Relaxed crystal structures

SnNb6Se8 (P-3), relaxed in r2SCAN:
{"group": "P-3", "cell": {"a": 10.093, "c": 3.482}, "sites": [["Sn", "1a", 0, 0, 0], ["Nb", "6g", 0.105, 0.4877, 0.2486], ["Se", "2d", "1/3", "2/3", 0.7495], ["Se", "6g", 0.0582, 0.7213, 0.2512]]}

K2SnNb3O9 (P3m1), relaxed in r2SCAN:
{"group": "P3m1", "cell": {"a": 5.69, "c": 6.989}, "sites": [["Sn", "1a", 0, 0, 0.09], ["K", "1b", "1/3", "2/3", 0.6748], ["K", "1c", "2/3", "1/3", 0.3484], ["Nb", "1a", 0, 0, 0.5331], ["Nb", "1b", "1/3", "2/3", 0.1683], ["Nb", "1c", "2/3", "1/3", 0.8448], ["O", "3d", 0.5003, 0.4997, 0.008], ["O", "3d", 0.1613, 0.8387, 0.3308], ["O", "3d", 0.8325, 0.1675, 0.6737]]}

Na2SnNb3O9 (P3c1), relaxed in r2SCAN:
{"group": "P3c1", "cell": {"a": 5.592, "c": 13.812}, "sites": [["Sn", "2a", 0, 0, 0.292], ["Na", "2b", "1/3", "2/3", 0.9381], ["Na", "2c", "2/3", "1/3", 0.608], ["Nb", "2a", 0, 0, 0.0201], ["Nb", "2b", "1/3", "2/3", 0.6772], ["Nb", "2c", "2/3", "1/3", 0.3453], ["O", "6d", 0.4585, 0.0005, 0.2604], ["O", "6d", 0.1143, 0.3368, 0.5922], ["O", "6d", 0.7889, 0.6765, 0.9232]]}

Na2SnNb3O9 (C2/c), no spin, relaxed in r2SCAN:
{"group": "C2/c", "cell": {"a": 9.671, "b": 5.646, "c": 13.764, "beta": 90.64}, "sites": [["Na", "8f", 0.1664, 0.493, 0.085], ["Sn", "4e", 0, 0.9204, 0.25], ["Nb", "4a", 0, 0, 0], ["Nb", "8f", 0.1688, 0.488, 0.3379], ["O", "4e", 0, 0.4906, 0.25], ["O", "8f", 0.0592, 0.2438, 0.9041], ["O", "8f", 0.0993, 0.2535, 0.4263], ["O", "8f", 0.1723, 0.0608, 0.0783], ["O", "8f", 0.2293, 0.2412, 0.7405]]}

SnNb2O5F (Pmm2), relaxed in r2SCAN:
{"group": "Pmm2", "cell": {"a": 3.961, "b": 8.175, "c": 3.987}, "sites": [["Sn", "1c", 0.5, 0, 0.3], ["Nb", "2g", 0, 0.2475, 0.8916], ["O", "1a", 0, 0, -0.0593], ["F", "1b", 0, 0.5, 0.901], ["O", "2h", 0.5, 0.2366, -0.0488], ["O", "2g", 0, 0.2452, 0.423]]}

SnNb2O6 (Pmm2), relaxed in r2SCAN:
{"group": "Pmm2", "cell": {"a": 3.889, "b": 8.002, "c": 4.121}, "sites": [["Sn", "1c", 0.5, 0, 0.3], ["Nb", "2g", 0, 0.264, 0.8849], ["O", "1a", 0, 0, -0.0084], ["O", "1b", 0, 0.5, 0.9413], ["O", "2h", 0.5, 0.2296, -0.0343], ["O", "2g", 0, 0.251, 0.4509]]}

K4Sn3Nb8O24 (R3m), relaxed in r2SCAN:
{"group": "R3m", "cell": {"a": 11.335, "c": 13.978}, "sites": [["Sn", "9b", 0.8211, 0.1789, 0.2117], ["K", "9b", 0.1669, 0.8331, 0.349], ["K", "3a", 0, 0, 0.5109], ["Nb", "3a", 0, 0, 0.2663], ["Nb", "3a", 0, 0, 0.7631], ["Nb", "9b", 0.8299, 0.1701, 0.4363], ["Nb", "9b", 0.1641, 0.8359, 0.5967], ["O", "9b", 0.0843, 0.9157, 0.177], ["O", "9b", 0.2494, 0.7506, 0.5104], ["O", "18c", 0.9158, 0.3248, 0.3348], ["O", "9b", 0.916, 0.084, 0.3385], ["O", "9b", 0.0838, 0.9162, 0.6773], ["O", "18c", 0.7519, 0.0007, 0.5096]]}

K2SnNb3O9 (Pmm2), relaxed in r2SCAN:
{"group": "Pmm2", "cell": {"a": 4, "b": 12.166, "c": 4.042}, "sites": [["Sn", "1c", 0.5, 0, 0.3], ["K", "2h", 0.5, 0.3396, 0.43], ["Nb", "2g", 0, 0.1742, 0.9115], ["Nb", "1b", 0, 0.5, 0.9401], ["O", "1a", 0, 0, 0.9931], ["O", "2h", 0.5, 0.1584, 0.9708], ["O", "2g", 0, 0.1697, 0.4496], ["O", "2g", 0, 0.3306, 0.9349], ["O", "1d", 0.5, 0.5, 0.9344], ["O", "1b", 0, 0.5, 0.4333]]}

KBaSnNb3O9 (P3m1), relaxed in r2SCAN:
{"group": "P3m1", "cell": {"a": 5.738, "c": 7.046}, "sites": [["Sn", "1a", 0, 0, 0.09], ["Ba", "1b", "1/3", "2/3", 0.671], ["K", "1c", "2/3", "1/3", 0.3398], ["Nb", "1a", 0, 0, 0.5225], ["Nb", "1b", "1/3", "2/3", 0.1618], ["Nb", "1c", "2/3", "1/3", 0.8411], ["O", "3d", 0.4991, 0.5009, 0.0025], ["O", "3d", 0.1624, 0.8376, 0.3302], ["O", "3d", 0.8327, 0.1673, 0.6702]]}

SnNb3O8 (Pmmm), relaxed in r2SCAN:
{"group": "Pmmm", "cell": {"a": 6.937, "b": 6.866, "c": 3.004}, "sites": [["Sn", "1a", 0, 0, 0], ["Nb", "1f", 0.5, 0.5, 0], ["Nb", "1d", 0.5, 0, 0.5], ["Nb", "1g", 0, 0.5, 0.5], ["O", "2i", 0.2975, 0, 0], ["O", "2k", 0.2098, 0.5, 0], ["O", "2p", 0.5, 0.2919, 0.5], ["O", "2n", 0, 0.2049, 0.5]]}

K2SnNb3O8F (Cm), relaxed in r2SCAN:
{"group": "Cm", "cell": {"a": 10.027, "b": 5.692, "c": 7.004, "beta": 91.2}, "sites": [["Sn", "2a", 0, 0, 0.09], ["K", "2a", 0.3841, 0, 0.7181], ["K", "2a", 0.7169, 0, 0.3877], ["Nb", "2a", 0.0697, 0, 0.5429], ["Nb", "2a", 0.3843, 0, 0.2188], ["Nb", "2a", 0.7004, 0, 0.8893], ["O", "2a", 0.5522, 0, 0.0514], ["O", "4b", 0.8134, 0.7648, 0.0471], ["O", "2a", 0.2253, 0, 0.3851], ["O", "4b", 0.973, 0.241, 0.3729], ["F", "2a", 0.8833, 0, 0.7068], ["O", "4b", 0.6346, 0.2477, 0.7157]]}

K2SnNb3O9 (P3m1), relaxed in PBEsol:
{"group": "P3m1", "cell": {"a": 5.665, "c": 6.96}, "sites": [["Sn", "1a", 0, 0, 0.09], ["K", "1b", "1/3", "2/3", 0.6858], ["K", "1c", "2/3", "1/3", 0.3574], ["Nb", "1a", 0, 0, 0.5385], ["Nb", "1b", "1/3", "2/3", 0.1803], ["Nb", "1c", "2/3", "1/3", 0.8528], ["O", "3d", 0.5003, 0.4997, 0.0185], ["O", "3d", 0.1619, 0.8381, 0.3426], ["O", "3d", 0.8327, 0.1673, 0.6847]]}
